Relaxed structures: R3m NiS(10-11) on P63mc BeO(11-20)

3 cells of NiS(10-11) on 4 of BeO(11-20), with [1-210] along [1-100]; the film is strained by −0.5% and −1.7% in the plane and +1.2% along its normal. The learned potential PET-MAD placed the film on the substrate, for up to three pairs of terminations. DFT then relaxed up to 6 Å on each side of the interface, with the rest of the substrate held and the rest of the film rigid, and the same atoms of each slab alone.

The interface (96 Be, 36 Ni, 96 O and 36 S atoms), relaxed in r2SCAN+rVV10:
264
Lattice="0 9.3139 0 -8.7324 -4.657 0 0 0 40.32" pbc="T T F"
O -8.159 -0.753 6.502
O -3.793 -0.753 6.502
O -5.976 0.756 6.501
O -1.61 0.756 6.501
O -8.159 3.904 6.502
O -3.793 3.904 6.502
O -5.976 5.413 6.501
O -1.61 5.413 6.501
Be -6.658 -0.605 6.682
Be -2.291 -0.605 6.682
Be -4.474 0.61 6.682
Be -0.107 0.61 6.682
Be -6.658 4.052 6.682
Be -2.291 4.052 6.682
Be -4.474 5.267 6.682
Be -0.107 5.266 6.682
O -8.194 -3.106 7.797
Be -6.546 -3.087 7.766
Be -8.73 -1.568 7.765
Be -4.364 -1.567 7.765
O -6.012 -1.548 7.796
O -8.194 1.551 7.797
Be -6.546 1.57 7.766
O -3.828 1.551 7.797
Be -2.18 1.57 7.766
Be -8.73 3.09 7.765
O -6.012 3.109 7.796
Be -4.364 3.09 7.765
O -1.646 3.108 7.796
O -3.828 6.208 7.797
Be -2.18 6.227 7.766
O -1.646 7.766 7.796
O -8.2 -0.78 9.155
Be -6.554 -0.771 9.171
O -3.833 -0.78 9.155
Be -2.188 -0.771 9.171
O -6.017 0.781 9.155
Be -4.371 0.772 9.171
O -1.651 0.781 9.155
Be -0.004 0.772 9.171
O -8.2 3.877 9.155
Be -6.554 3.886 9.171
O -3.833 3.877 9.155
Be -2.188 3.886 9.171
O -6.017 5.438 9.155
Be -4.371 5.429 9.171
O -1.651 5.438 9.155
Be -0.004 5.429 9.171
O -8.2 -3.105 10.492
Be -6.55 -3.105 10.492
O -6.017 -1.552 10.492
Be -4.366 -1.552 10.492
O -8.2 1.552 10.492
Be -6.55 1.552 10.492
O -3.833 1.552 10.492
Be -2.183 1.552 10.492
O -6.017 3.105 10.492
Be -4.366 3.105 10.492
O -1.65 3.105 10.492
Be 0 3.105 10.492
O -3.833 6.209 10.492
Be -2.183 6.209 10.492
O -1.65 7.762 10.492
Be 0 7.762 10.492
O -8.2 -0.776 11.837
Be -6.55 -0.776 11.837
O -3.833 -0.776 11.837
Be -2.183 -0.776 11.837
O -6.017 0.776 11.837
Be -4.366 0.776 11.837
O -1.65 0.776 11.837
Be 0 0.776 11.837
O -8.2 3.881 11.837
Be -6.55 3.881 11.837
O -3.833 3.881 11.837
Be -2.183 3.881 11.837
O -6.017 5.433 11.837
Be -4.366 5.433 11.837
O -1.65 5.433 11.837
Be 0 5.433 11.837
O -8.2 -3.105 13.181
Be -6.55 -3.105 13.181
O -6.017 -1.552 13.181
Be -4.366 -1.552 13.181
O -8.2 1.552 13.181
Be -6.55 1.552 13.181
O -3.833 1.552 13.181
Be -2.183 1.552 13.181
O -6.017 3.105 13.181
Be -4.366 3.105 13.181
O -1.65 3.105 13.181
Be 0 3.105 13.181
O -3.833 6.209 13.181
Be -2.183 6.209 13.181
O -1.65 7.762 13.181
Be 0 7.762 13.181
O -8.2 -0.776 14.525
Be -6.55 -0.776 14.525
O -3.833 -0.776 14.525
Be -2.183 -0.776 14.525
O -6.017 0.776 14.525
Be -4.366 0.776 14.525
O -1.65 0.776 14.525
Be 0 0.776 14.525
O -8.2 3.881 14.525
Be -6.55 3.881 14.525
O -3.833 3.881 14.525
Be -2.183 3.881 14.525
O -6.017 5.433 14.525
Be -4.366 5.433 14.525
O -1.65 5.433 14.525
Be 0 5.433 14.525
O -8.2 -3.105 15.87
Be -6.55 -3.105 15.87
O -6.017 -1.552 15.87
Be -4.366 -1.552 15.87
O -8.2 1.552 15.87
Be -6.55 1.552 15.87
O -3.833 1.552 15.87
Be -2.183 1.552 15.87
O -6.017 3.105 15.87
Be -4.366 3.105 15.87
O -1.65 3.105 15.87
Be 0 3.105 15.87
O -3.833 6.209 15.87
Be -2.183 6.209 15.87
O -1.65 7.762 15.87
Be 0 7.762 15.87
O -8.197 -0.773 17.215
Be -6.55 -0.779 17.225
O -3.834 -0.776 17.221
Be -2.186 -0.773 17.22
Be -8.731 0.777 17.215
O -6.014 0.772 17.207
Be -4.365 0.777 17.213
O -1.651 0.777 17.212
Be 0 0.785 17.218
O -8.202 3.889 17.206
Be -6.551 3.89 17.205
O -3.831 3.891 17.201
Be -2.182 3.887 17.212
O -6.017 5.442 17.219
Be -4.368 5.443 17.22
O -1.648 5.441 17.215
O -8.204 -3.098 18.549
O -8.196 1.56 18.542
Be -6.549 1.556 18.527
O -3.836 1.559 18.54
Be -2.187 1.568 18.536
Be -8.728 3.115 18.535
O -6.017 3.116 18.527
Be -4.367 3.119 18.528
O -1.654 3.12 18.544
Be -2.187 6.22 18.546
Be -6.557 -3.093 18.564
Be -4.367 -1.55 18.572
O -6.018 -1.546 18.585
Be -0.004 3.111 18.564
O -3.831 6.219 18.554
O -1.649 7.775 18.576
O -8.203 -0.763 19.922
O -3.83 -0.771 19.939
Be -2.188 -0.74 19.941
Be -8.72 0.77 19.936
O -6.011 0.75 19.899
Be -4.363 0.77 19.931
O -1.655 0.778 19.913
Be 0 0.81 19.95
O -8.189 3.912 19.898
Be -6.537 3.916 19.902
O -3.833 3.921 19.888
Be -2.187 3.91 19.934
O -6.016 5.465 19.935
O -1.638 5.462 19.924
Be -6.569 -0.777 19.959
Be -4.364 5.464 19.959
Be -6.635 1.7 20.999
Be -2.304 1.726 21.025
Be -4.448 2.977 21.005
Be -0.035 7.633 21.026
O -5.959 3.051 21.099
Be -2.277 6.36 21.068
O -8.196 -3.045 21.198
Be -6.667 -3.019 21.175
Be -4.407 -1.62 21.227
O -8.136 1.61 21.164
O -3.81 1.61 21.159
Be -0.124 3.029 21.181
O -1.669 3.088 21.169
O -3.778 6.27 21.211
O -6.007 -1.558 21.33
O -1.56 7.755 21.268
Ni -1.391 -0.567 23.105
S -8.529 -0.54 23.125
Ni -6.333 -0.529 23.085
S -3.583 -0.495 23.095
S -6.24 4.704 23.068
Ni -4.553 4.21 24.179
S -0.418 0.951 24.336
S -0.213 7.435 24.404
S -6.123 1.073 24.539
Ni -6.8 3.101 24.525
Ni -0.908 5.4 24.527
Ni -0.957 3.003 24.623
S -3.063 5.71 24.617
S -3.098 2.685 24.66
S -6.1 -1.944 24.795
Ni -3.98 -1.685 24.915
Ni -4.025 0.751 24.898
Ni -7.049 5.477 24.931
S -8.654 -0.383 26.143
Ni -0.541 8.911 26.136
S -2.776 -0.419 26.188
S -5.732 4.234 26.179
Ni -6.411 -0.357 26.293
Ni -3.38 4.254 26.341
Ni -4.127 0.804 27.434
Ni -7.067 3.064 27.428
Ni -1.233 3.063 27.387
Ni -1.234 5.466 27.388
Ni -4.131 -1.603 27.453
Ni -7.069 5.488 27.462
S -0.453 1.099 27.828
S -0.444 7.44 27.846
S -6.255 -1.874 27.943
S -6.245 1.132 27.926
S -3.31 2.745 27.971
S -3.318 5.777 27.954
S -3.487 -0.385 29.152
S -6.398 4.272 29.152
S -0.577 4.272 29.152
Ni -7.089 -0.386 29.43
Ni -1.268 -0.386 29.43
Ni -4.178 4.271 29.43
Ni -7.998 -3.825 30.334
Ni -5.088 -1.606 30.331
Ni -5.088 0.832 30.334
Ni -7.999 3.051 30.331
Ni -2.177 3.051 30.331
Ni -2.177 5.489 30.334
S -7.19 -1.896 31.036
S -7.187 1.125 31.037
S -1.366 1.125 31.037
S -4.279 2.761 31.036
S -4.277 5.782 31.037
S -1.368 7.418 31.036
S -4.495 -0.388 32.197
S -7.405 4.269 32.197
S -1.584 4.269 32.197
Ni -8.087 -0.387 32.554
Ni -2.265 -0.387 32.554
Ni -5.176 4.269 32.554
Ni -6.04 -1.76 33.004
Ni -6.042 0.984 33.005
Ni -0.22 0.984 33.005
Ni -3.129 2.897 33.004
Ni -3.131 5.641 33.005
Ni -0.218 7.554 33.004
S -7.898 -2.084 34.007
S -7.898 1.311 34.006
S -2.076 1.311 34.006
S -4.987 2.572 34.007
S -4.987 5.968 34.006
S -2.076 7.23 34.007

The strained slab of R3m NiS(10-11) alone (36 Ni and 36 S atoms), relaxed in r2SCAN+rVV10:
72
Lattice="0 9.3139 0 -8.7324 -4.657 0 0 0 25.6" pbc="T T F"
S -3.338 -0.245 7.238
S -6.249 4.412 7.238
S -0.428 4.412 7.238
Ni -7.491 -0.244 8.503
Ni -1.67 -0.244 8.503
Ni -4.58 4.412 8.503
S -6.003 -1.732 8.933
S -6.002 1.249 8.939
S -0.18 1.248 8.939
S -3.092 2.924 8.934
S -3.091 5.905 8.939
S -0.181 7.581 8.934
Ni -3.863 -1.432 8.998
Ni -3.864 0.954 8.995
Ni -6.774 3.225 8.998
Ni -0.952 3.225 8.998
Ni -6.775 5.611 8.995
Ni -0.953 5.611 8.995
S -8.608 -0.236 10.516
S -2.786 -0.236 10.516
S -5.697 4.421 10.516
Ni -6.313 -0.236 10.657
Ni -0.491 -0.236 10.657
Ni -3.402 4.421 10.657
Ni -7.063 -3.682 11.711
Ni -4.155 -1.444 11.715
Ni -4.153 0.975 11.711
Ni -7.066 3.213 11.715
Ni -1.244 3.213 11.715
Ni -1.242 5.632 11.711
S -6.24 -1.754 12.275
S -6.239 1.287 12.276
S -0.417 1.287 12.277
S -3.329 2.903 12.275
S -3.328 5.944 12.277
S -0.419 7.56 12.275
S -3.53 -0.233 13.467
S -6.441 4.424 13.467
S -0.62 4.424 13.467
Ni -7.132 -0.234 13.745
Ni -1.311 -0.234 13.745
Ni -4.221 4.423 13.745
Ni -8.041 -3.674 14.649
Ni -5.131 -1.454 14.646
Ni -5.131 0.983 14.649
Ni -8.042 3.203 14.646
Ni -2.22 3.203 14.646
Ni -2.22 5.64 14.649
S -7.233 -1.744 15.351
S -7.23 1.277 15.352
S -1.409 1.277 15.352
S -4.322 2.913 15.351
S -4.32 5.934 15.352
S -1.411 7.57 15.351
S -4.538 -0.236 16.512
S -7.449 4.421 16.512
S -1.627 4.42 16.512
Ni -8.13 -0.236 16.869
Ni -2.309 -0.236 16.869
Ni -5.219 4.421 16.869
Ni -6.083 -1.609 17.319
Ni -6.085 1.136 17.32
Ni -0.263 1.136 17.32
Ni -3.172 3.048 17.319
Ni -3.174 5.793 17.32
Ni -0.261 7.705 17.319
S -7.941 -1.933 18.322
S -7.941 1.462 18.321
S -2.119 1.462 18.321
S -5.03 2.724 18.322
S -5.03 6.119 18.321
S -2.119 7.381 18.322
